Relaxed crystal structures

MgV4O10 (P21), relaxed in r2SCAN+U:
{"group": "P2_1", "cell": {"a": 4.794, "b": 11.306, "c": 7.072, "beta": 92.1}, "sites": [["Mg", "2a", 0.1569, 0, 0.1041], ["V", "2a", 0.3741, 0.674, 0.1022], ["V", "2a", 0.3888, 0.372, 0.6472], ["V", "2a", 0.4021, 0.3784, 0.1355], ["V", "2a", 0.4335, 0.6712, 0.6128], ["O", "2a", 0.0539, 0.637, 0.0479], ["O", "2a", 0.0667, 0.4011, 0.6929], ["O", "2a", 0.0716, 0.3954, 0.096], ["O", "2a", 0.1034, 0.6623, 0.6161], ["O", "2a", 0.4277, 0.8471, 0.1065], ["O", "2a", 0.4404, 0.0262, 0.3479], ["O", "2a", 0.4559, 0.0202, 0.8901], ["O", "2a", 0.4585, 0.2074, 0.1322], ["O", "2a", 0.4652, 0.3473, 0.3838], ["O", "2a", 0.4888, 0.2017, 0.6367]]}
